Relaxed crystal structures

Nb3SiTe6 (Pnma), relaxed in r2SCAN+D4:
{"group": "Pnma", "cell": {"a": 6.388, "b": 14.266, "c": 11.599}, "sites": [["Nb", "4c", 0.029, 0.25, 0.1883], ["Nb", "4c", 0.3042, 0.25, 0.5316], ["Nb", "4c", 0.333, 0.25, 0.8364], ["Si", "4c", 0.424, 0.25, 0.0749], ["Te", "8d", 0.1457, 0.123, 0.999], ["Te", "8d", 0.1529, 0.1178, 0.6825], ["Te", "8d", 0.2008, 0.1195, 0.3448]]}
